Relaxed surfaces of VIn3O6 (Ia-3)

Miller indices refer to the conventional cell with roughly a = 10.0 Å. A slab's termination, or an adsorbate's site, needn't be the most stable one. Unless it was free, the lattice is the bulk crystal's, which may come from another functional.

A (111) slab with H2O added as an adsorbate (2 H, 48 In, 97 O and 16 V atoms), relaxed in r2SCAN+U with the first 46 atoms held:
163
Lattice="14.12 0 0 7.06 12.2283 0 0 0 25.2237" pbc="T T F"
O 16.051 5.136 6.042
O 5.175 5.216 6.04
O 17.605 7.97 6.04
O 3.756 2.088 6.335
O 14.052 7.931 6.329
O 6.902 8.321 6.334
O 10.8 8.138 6.468
O 8.708 11.033 6.468
O 12.264 11.397 6.467
O 6.8 1.888 6.573
O 12.356 5.396 6.573
O 19.677 11.062 6.557
In 3.326 0.098 6.793
In 8.842 8.941 6.792
In 12.545 9.3 6.793
In 2.082 3.253 6.949
V 3.53 6.113 6.889
In 6.73 6.289 6.948
In 15.898 8.794 6.942
In 5.295 3.35 7.079
In 14.374 5.967 7.078
In 19.162 9.023 7.08
V 7.098 12.099 7.15
V 6.938 0.029 7.157
V 10.679 6.207 7.156
In 8.501 2.853 7.335
In 12.34 3.438 7.336
In 17.988 12.042 7.329
O 9.043 0.724 7.405
O 12.495 1.35 7.406
O 10.229 4.032 7.398
O 1.46 1.246 7.505
O 8.78 6.756 7.504
O 14.468 10.337 7.509
O 14.381 3.863 7.934
O 7.112 4.408 7.935
O 17.344 10.06 7.913
O 3.575 4.324 8.055
O 5.056 7.043 8.056
O 16.075 6.97 8.056
O 8.999 9.304 8.899
O 12.149 9.254 8.9
O 10.618 12.009 8.899
O 6.826 0.23 9.095
O 10.903 6.199 9.096
O 6.98 11.911 9.094
O 5.541 2.809 9.407
O 13.777 6.022 9.411
O 19.513 9.51 9.391
O 8.672 2.772 9.471
O 12.183 3.327 9.473
O 17.974 12.218 9.473
In 8.879 0.702 9.736
In 1.77 0.761 9.693
In 12.6 1.219 9.74
In 10.289 4.184 9.738
In 9.044 7.27 9.694
In 13.889 10.312 9.694
V 7.024 4.057 9.932
V 14.116 4.111 9.936
V 10.588 10.189 9.892
V 17.681 10.17 9.933
In 5.036 0.899 10.115
In 3.813 3.97 10.111
In 15.646 6.944 10.112
In 5.25 7.44 10.11
In 12.377 7.413 10.122
In 7.292 10.029 10.12
O 14.433 2.12 10.448
O 16.005 4.811 10.414
O 5.478 5.35 10.415
O 8.594 5.325 10.441
O 17.338 8.21 10.411
O 15.796 10.894 10.447
O 3.2 1.91 10.756
O 7.338 7.933 10.765
O 14.169 8.501 10.762
O 10.567 8.358 10.891
O 9.016 11.124 10.888
O 12.185 11.086 10.886
O 8.99 1.146 11.833
O 12.166 1.104 11.841
O 10.608 3.865 11.841
O 7.004 3.731 11.964
O 13.839 4.286 11.972
O 17.975 10.332 11.981
O 5.378 1.333 12.277
O 3.836 4.047 12.304
O 12.585 6.9 12.288
O 15.708 6.887 12.302
O 5.165 7.425 12.303
O 6.743 10.111 12.284
In 13.889 2.184 12.627
In 8.796 4.816 12.607
In 15.927 4.796 12.606
In 5.528 5.293 12.609
In 17.366 8.272 12.617
In 16.138 11.332 12.606
V 10.584 2.04 12.836
V 3.498 2.059 12.784
V 7.056 8.121 12.795
V 14.153 8.17 12.793
In 7.285 1.917 13.028
In 12.132 4.954 13.035
In 10.884 8.04 12.99
In 8.575 11.015 12.988
In 12.305 11.52 12.981
In 19.408 11.479 13.047
O 10.272 12.215 13.25
O 1.676 2.718 13.314
O 7.395 6.209 13.32
O 8.992 8.905 13.261
O 15.631 9.42 13.322
O 12.505 9.452 13.255
O 10.273 6.025 13.629
O 14.35 12.001 13.628
O 14.204 0.308 13.673
O 10.545 0.236 13.83
O 12.177 2.914 13.84
O 9.02 2.977 13.829
O 16.109 5.183 14.664
O 5.095 5.27 14.667
O 17.6 7.908 14.675
O 3.857 2.167 14.772
O 14.064 7.81 14.791
O 6.791 8.372 14.797
O 6.7 1.889 15.214
O 12.391 5.47 15.226
O 19.685 10.986 15.199
O 10.947 8.187 15.331
O 12.147 11.499 15.324
In 3.215 0.188 15.379
In 8.835 8.783 15.397
In 12.676 9.366 15.39
O 8.706 10.867 15.35
In 2.014 3.206 15.619
V 10.488 6.019 15.578
In 6.796 6.268 15.647
In 15.877 8.873 15.647
V 14.232 12.198 15.573
V 0.02 0.007 15.653
In 5.277 3.439 15.766
In 14.44 5.929 15.78
V 17.642 6.118 15.833
In 19.091 8.982 15.79
In 8.621 2.928 15.932
In 12.315 3.29 15.938
In 17.818 12.125 15.929
O 1.532 1.18 16.128
O 8.813 6.834 16.167
O 14.373 10.334 16.158
O 8.886 0.829 16.267
O 10.357 4.104 16.261
O 12.37 1.221 16.372
O 14.267 3.891 16.392
O 7.117 4.302 16.391
O 17.408 10.137 16.402
O 3.566 4.243 16.673
O 15.998 7.002 16.686
O 5.117 7.092 16.687
H 13.148 0.441 17.627
O 20.892 11.941 17.75
H 0.452 0.118 18.216

A (111) slab with H2O added as an adsorbate (2 H, 48 In, 97 O and 16 V atoms), relaxed in r2SCAN+U with the first 46 atoms held:
163
Lattice="14.12 0 0 7.06 12.2283 0 0 0 25.2237" pbc="T T F"
O 16.051 5.136 6.042
O 5.175 5.216 6.04
O 17.605 7.97 6.04
O 3.756 2.088 6.335
O 14.052 7.931 6.329
O 6.902 8.321 6.334
O 10.8 8.138 6.468
O 8.708 11.033 6.468
O 12.264 11.397 6.467
O 6.8 1.888 6.573
O 12.356 5.396 6.573
O 19.677 11.062 6.557
In 3.326 0.098 6.793
In 8.842 8.941 6.792
In 12.545 9.3 6.793
In 2.082 3.253 6.949
V 3.53 6.113 6.889
In 6.73 6.289 6.948
In 15.898 8.794 6.942
In 5.295 3.35 7.079
In 14.374 5.967 7.078
In 19.162 9.023 7.08
V 7.098 12.099 7.15
V 6.938 0.029 7.157
V 10.679 6.207 7.156
In 8.501 2.853 7.335
In 12.34 3.438 7.336
In 17.988 12.042 7.329
O 9.043 0.724 7.405
O 12.495 1.35 7.406
O 10.229 4.032 7.398
O 1.46 1.246 7.505
O 8.78 6.756 7.504
O 14.468 10.337 7.509
O 14.381 3.863 7.934
O 7.112 4.408 7.935
O 17.344 10.06 7.913
O 3.575 4.324 8.055
O 5.056 7.043 8.056
O 16.075 6.97 8.056
O 8.999 9.304 8.899
O 12.149 9.254 8.9
O 10.618 12.009 8.899
O 6.826 0.23 9.095
O 10.903 6.199 9.096
O 6.98 11.911 9.094
O 5.543 2.81 9.404
O 13.78 6.025 9.409
O 19.51 9.506 9.4
O 8.67 2.772 9.472
O 12.184 3.331 9.471
O 17.975 12.224 9.469
In 8.881 0.702 9.734
In 1.771 0.76 9.692
In 12.599 1.222 9.734
In 10.287 4.185 9.735
In 9.044 7.27 9.694
In 13.887 10.314 9.696
V 7.021 4.056 9.934
V 14.118 4.115 9.932
V 10.589 10.191 9.892
V 17.684 10.167 9.928
In 5.036 0.9 10.119
In 3.811 3.96 10.111
In 15.647 6.944 10.113
In 5.249 7.428 10.115
In 12.377 7.415 10.12
In 7.292 10.028 10.123
O 14.432 2.124 10.442
O 16.013 4.81 10.424
O 5.466 5.34 10.434
O 8.59 5.327 10.438
O 17.343 8.192 10.414
O 15.801 10.892 10.439
O 3.201 1.905 10.749
O 7.335 7.931 10.765
O 14.17 8.504 10.761
O 10.566 8.36 10.89
O 9.016 11.124 10.895
O 12.181 11.086 10.891
O 8.998 1.141 11.832
O 12.161 1.106 11.834
O 10.612 3.876 11.833
O 7.007 3.728 11.963
O 13.837 4.301 11.96
O 17.978 10.321 11.965
O 5.382 1.337 12.272
O 3.834 4.014 12.322
O 12.585 6.908 12.286
O 15.701 6.887 12.304
O 5.168 7.41 12.314
O 6.744 10.105 12.288
In 13.882 2.203 12.605
In 8.799 4.818 12.603
In 15.92 4.796 12.611
In 5.526 5.276 12.632
In 17.366 8.264 12.611
In 16.142 11.33 12.604
V 10.591 2.042 12.83
V 3.499 2.068 12.799
V 7.055 8.113 12.798
V 14.151 8.176 12.792
In 7.294 1.915 13.021
In 12.129 4.964 13.03
In 10.886 8.047 12.99
In 8.581 11.013 12.995
In 12.295 11.533 12.989
In 19.404 11.469 13.034
O 3.2 0.03 13.259
O 1.655 2.726 13.344
O 7.391 6.198 13.332
O 8.989 8.901 13.257
O 15.638 9.421 13.319
O 12.501 9.461 13.253
O 14.197 0.319 13.63
O 10.27 6.034 13.628
O 14.352 11.992 13.622
O 10.559 0.22 13.827
O 12.179 2.928 13.825
O 9.04 2.98 13.817
O 5.091 5.228 14.696
O 16.114 5.198 14.662
O 17.606 7.911 14.669
O 3.825 2.185 14.825
O 14.062 7.826 14.789
O 6.791 8.359 14.797
O 6.734 1.894 15.18
O 12.393 5.481 15.215
O 19.716 10.984 15.224
O 10.946 8.2 15.328
O 8.686 10.883 15.322
O 12.133 11.512 15.312
In 3.193 0.199 15.411
In 8.832 8.794 15.394
In 12.673 9.382 15.389
V 14.08 0.129 15.572
In 1.995 3.212 15.621
V 10.495 6.028 15.572
In 6.798 6.25 15.65
In 15.881 8.891 15.638
V 14.239 12.207 15.562
In 5.291 3.389 15.823
In 14.441 5.948 15.775
V 17.632 6.128 15.834
In 19.095 8.977 15.78
In 8.639 2.932 15.92
In 12.332 3.291 15.931
In 17.852 12.133 15.933
O 14.376 10.348 16.149
O 1.491 1.174 16.164
O 8.818 6.838 16.16
O 8.917 0.837 16.262
O 12.467 1.199 16.258
O 10.379 4.099 16.258
O 14.267 3.919 16.394
O 7.137 4.298 16.416
O 17.421 10.143 16.395
O 3.511 4.281 16.713
O 15.999 7.025 16.68
O 5.117 7.089 16.689
H 4.19 3.306 17.91
O 4.897 2.595 18.017
H 5.562 2.971 18.606

A (111) slab with H2O added as an adsorbate (2 H, 48 In, 97 O and 16 V atoms), relaxed in r2SCAN+U with the first 46 atoms held:
163
Lattice="14.12 0 0 7.06 12.2283 0 0 0 25.2237" pbc="T T F"
O 16.051 5.136 6.042
O 5.175 5.216 6.04
O 17.605 7.97 6.04
O 3.756 2.088 6.335
O 14.052 7.931 6.329
O 6.902 8.321 6.334
O 10.8 8.138 6.468
O 8.708 11.033 6.468
O 12.264 11.397 6.467
O 6.8 1.888 6.573
O 12.356 5.396 6.573
O 19.677 11.062 6.557
In 3.326 0.098 6.793
In 8.842 8.941 6.792
In 12.545 9.3 6.793
In 2.082 3.253 6.949
V 3.53 6.113 6.889
In 6.73 6.289 6.948
In 15.898 8.794 6.942
In 5.295 3.35 7.079
In 14.374 5.967 7.078
In 19.162 9.023 7.08
V 7.098 12.099 7.15
V 6.938 0.029 7.157
V 10.679 6.207 7.156
In 8.501 2.853 7.335
In 12.34 3.438 7.336
In 17.988 12.042 7.329
O 9.043 0.724 7.405
O 12.495 1.35 7.406
O 10.229 4.032 7.398
O 1.46 1.246 7.505
O 8.78 6.756 7.504
O 14.468 10.337 7.509
O 14.381 3.863 7.934
O 7.112 4.408 7.935
O 17.344 10.06 7.913
O 3.575 4.324 8.055
O 5.056 7.043 8.056
O 16.075 6.97 8.056
O 8.999 9.304 8.899
O 12.149 9.254 8.9
O 10.618 12.009 8.899
O 6.826 0.23 9.095
O 10.903 6.199 9.096
O 6.98 11.911 9.094
O 5.535 2.806 9.4
O 13.775 6.037 9.426
O 19.501 9.502 9.392
O 8.674 2.766 9.468
O 12.184 3.334 9.468
O 17.975 12.22 9.469
In 8.881 0.694 9.732
In 1.77 0.758 9.695
In 12.597 1.224 9.729
In 10.288 4.183 9.729
In 9.048 7.269 9.695
In 13.885 10.308 9.696
V 7.023 4.046 9.925
V 14.113 4.123 9.932
V 10.587 10.189 9.896
V 17.682 10.157 9.934
In 5.035 0.896 10.117
In 3.807 3.966 10.107
In 15.648 6.957 10.125
In 5.248 7.433 10.104
In 7.289 10.032 10.116
In 12.366 7.418 10.158
O 14.429 2.127 10.439
O 16.007 4.823 10.416
O 5.472 5.347 10.414
O 8.589 5.319 10.431
O 17.353 8.178 10.446
O 15.797 10.877 10.437
O 7.343 7.941 10.746
O 3.197 1.913 10.752
O 14.165 8.505 10.792
O 10.554 8.361 10.923
O 9.033 11.121 10.885
O 12.186 11.084 10.888
O 8.974 1.124 11.824
O 12.142 1.127 11.823
O 10.615 3.862 11.831
O 6.999 3.692 11.936
O 13.831 4.306 11.961
O 17.968 10.309 11.963
O 6.731 10.144 12.232
O 5.37 1.327 12.281
O 3.831 4.039 12.309
O 12.566 6.919 12.329
O 15.719 6.897 12.335
O 5.203 7.408 12.314
In 13.873 2.209 12.607
In 8.807 4.78 12.583
In 15.917 4.795 12.598
In 5.533 5.256 12.594
In 16.135 11.315 12.604
In 17.403 8.257 12.67
V 10.578 2.033 12.829
V 3.488 2.052 12.78
V 7.043 8.098 12.774
V 14.147 8.168 12.823
In 7.283 1.891 13.016
In 12.123 4.966 13.044
In 8.566 10.995 12.981
In 12.287 11.511 12.988
In 19.399 11.487 12.994
In 10.823 8.06 13.052
O 10.268 12.226 13.232
O 1.667 2.724 13.312
O 7.396 6.103 13.325
O 8.886 8.854 13.305
O 12.488 9.444 13.276
O 15.674 9.404 13.377
O 14.197 0.344 13.617
O 10.256 6.022 13.636
O 14.339 11.974 13.624
O 10.528 0.232 13.811
O 12.175 2.935 13.831
O 9.016 2.954 13.817
O 16.058 5.168 14.657
O 5.065 5.284 14.671
O 6.672 8.21 14.717
O 3.831 2.165 14.788
O 14.072 7.826 14.823
O 17.72 7.906 14.758
O 19.684 11.019 15.101
O 6.703 1.879 15.208
O 12.37 5.481 15.243
O 8.67 10.919 15.219
O 12.135 11.5 15.337
In 3.185 0.175 15.371
O 10.871 8.242 15.362
In 12.65 9.363 15.416
In 6.871 6.174 15.497
V 14.093 0.079 15.562
In 1.966 3.183 15.619
V 10.474 6.05 15.569
In 8.624 8.846 15.566
V 14.233 12.18 15.563
In 15.936 8.89 15.654
In 5.254 3.417 15.751
In 14.407 5.935 15.782
V 17.566 6.07 15.779
In 8.624 2.906 15.925
In 12.306 3.269 15.941
In 19.255 9.072 15.908
In 17.857 12.127 15.915
O 8.792 6.812 16.144
O 1.502 1.165 16.151
O 14.389 10.325 16.151
O 8.906 0.808 16.255
O 12.461 1.181 16.268
O 10.349 4.081 16.259
O 14.246 3.905 16.408
O 7.087 4.272 16.397
O 17.482 10.127 16.462
O 3.532 4.259 16.648
O 16.02 6.979 16.669
O 5.127 6.988 16.809
O 7.028 9.447 17.066
H 5.164 6.846 17.76
H 7.103 9.177 17.985

A (111) slab (48 In, 96 O and 16 V atoms), relaxed in r2SCAN+U with the first 46 atoms held:
160
Lattice="14.12 0 0 7.06 12.2283 0 0 0 25.2237" pbc="T T F"
O 16.051 5.136 6.042
O 5.175 5.216 6.04
O 17.605 7.97 6.04
O 3.756 2.088 6.335
O 14.052 7.931 6.329
O 6.902 8.321 6.334
O 10.8 8.138 6.468
O 8.708 11.033 6.468
O 12.264 11.397 6.467
O 6.8 1.888 6.573
O 12.356 5.396 6.573
O 19.677 11.062 6.557
In 3.326 0.098 6.793
In 8.842 8.941 6.792
In 12.545 9.3 6.793
In 2.082 3.253 6.949
V 3.53 6.113 6.889
In 6.73 6.289 6.948
In 15.898 8.794 6.942
In 5.295 3.35 7.079
In 14.374 5.967 7.078
In 19.162 9.023 7.08
V 7.098 12.099 7.15
V 6.938 0.029 7.157
V 10.679 6.207 7.156
In 8.501 2.853 7.335
In 12.34 3.438 7.336
In 17.988 12.042 7.329
O 9.043 0.724 7.405
O 12.495 1.35 7.406
O 10.229 4.032 7.398
O 1.46 1.246 7.505
O 8.78 6.756 7.504
O 14.468 10.337 7.509
O 14.381 3.863 7.934
O 7.112 4.408 7.935
O 17.344 10.06 7.913
O 3.575 4.324 8.055
O 5.056 7.043 8.056
O 16.075 6.97 8.056
O 8.999 9.304 8.899
O 12.149 9.254 8.9
O 10.618 12.009 8.899
O 6.826 0.23 9.095
O 10.903 6.199 9.096
O 6.98 11.911 9.094
O 5.54 2.808 9.41
O 13.778 6.024 9.409
O 19.505 9.509 9.398
O 8.671 2.771 9.471
O 12.183 3.33 9.472
O 17.973 12.226 9.468
In 8.881 0.701 9.734
In 1.771 0.758 9.694
In 12.598 1.221 9.734
In 10.288 4.184 9.737
In 9.044 7.268 9.692
In 13.888 10.311 9.695
V 7.024 4.055 9.933
V 14.117 4.115 9.932
V 10.588 10.189 9.892
V 17.683 10.165 9.928
In 5.036 0.898 10.12
In 3.812 3.967 10.114
In 15.647 6.94 10.113
In 5.253 7.434 10.111
In 12.377 7.414 10.122
In 7.291 10.027 10.117
O 14.432 2.122 10.44
O 16.007 4.809 10.417
O 5.476 5.348 10.425
O 8.592 5.323 10.442
O 17.346 8.184 10.42
O 15.801 10.889 10.435
O 7.336 7.935 10.749
O 3.199 1.907 10.761
O 14.17 8.501 10.763
O 10.566 8.358 10.893
O 9.017 11.121 10.89
O 12.184 11.087 10.889
O 8.991 1.136 11.834
O 12.16 1.104 11.834
O 10.607 3.863 11.838
O 7.006 3.721 11.963
O 13.84 4.294 11.965
O 17.975 10.319 11.962
O 5.374 1.332 12.287
O 3.836 4.04 12.309
O 12.583 6.901 12.286
O 15.702 6.882 12.308
O 5.185 7.429 12.317
O 6.74 10.107 12.275
In 13.884 2.198 12.604
In 8.797 4.809 12.608
In 15.929 4.792 12.612
In 5.533 5.282 12.616
In 17.364 8.262 12.613
In 16.138 11.326 12.603
V 10.587 2.035 12.833
V 3.492 2.055 12.793
V 7.052 8.111 12.794
V 14.151 8.169 12.793
In 7.286 1.91 13.03
In 12.131 4.955 13.033
In 10.883 8.037 12.992
In 8.574 10.999 12.988
In 12.296 11.521 12.989
In 19.403 11.468 13.029
O 1.669 2.715 13.317
O 7.399 6.194 13.336
O 8.972 8.879 13.253
O 15.635 9.419 13.318
O 12.501 9.452 13.254
O 10.263 12.213 13.255
O 14.198 0.314 13.63
O 10.274 6.02 13.631
O 14.349 11.995 13.629
O 10.556 0.215 13.825
O 12.179 2.918 13.827
O 9.025 2.967 13.827
O 16.118 5.174 14.67
O 5.096 5.252 14.67
O 17.601 7.901 14.669
O 3.841 2.154 14.792
O 14.064 7.814 14.79
O 6.79 8.348 14.813
O 6.708 1.883 15.22
O 12.396 5.468 15.221
O 19.713 10.977 15.217
O 10.944 8.19 15.32
O 8.677 10.867 15.321
O 12.135 11.496 15.328
In 3.189 0.173 15.391
In 8.829 8.78 15.397
In 12.674 9.369 15.39
V 14.079 0.118 15.569
In 2.016 3.199 15.645
V 10.495 6.014 15.577
In 6.802 6.255 15.647
In 15.881 8.872 15.646
V 14.241 12.192 15.571
In 5.279 3.425 15.777
In 14.445 5.932 15.775
V 3.527 6.108 15.836
In 19.092 8.967 15.783
In 8.63 2.922 15.933
In 12.334 3.28 15.932
In 17.853 12.123 15.932
O 1.501 1.164 16.154
O 8.825 6.828 16.17
O 14.377 10.332 16.154
O 8.914 0.824 16.258
O 12.468 1.188 16.257
O 10.375 4.085 16.257
O 14.274 3.9 16.39
O 7.124 4.292 16.393
O 17.42 10.134 16.394
O 3.572 4.237 16.684
O 16.001 7.004 16.683
O 5.113 7.078 16.686
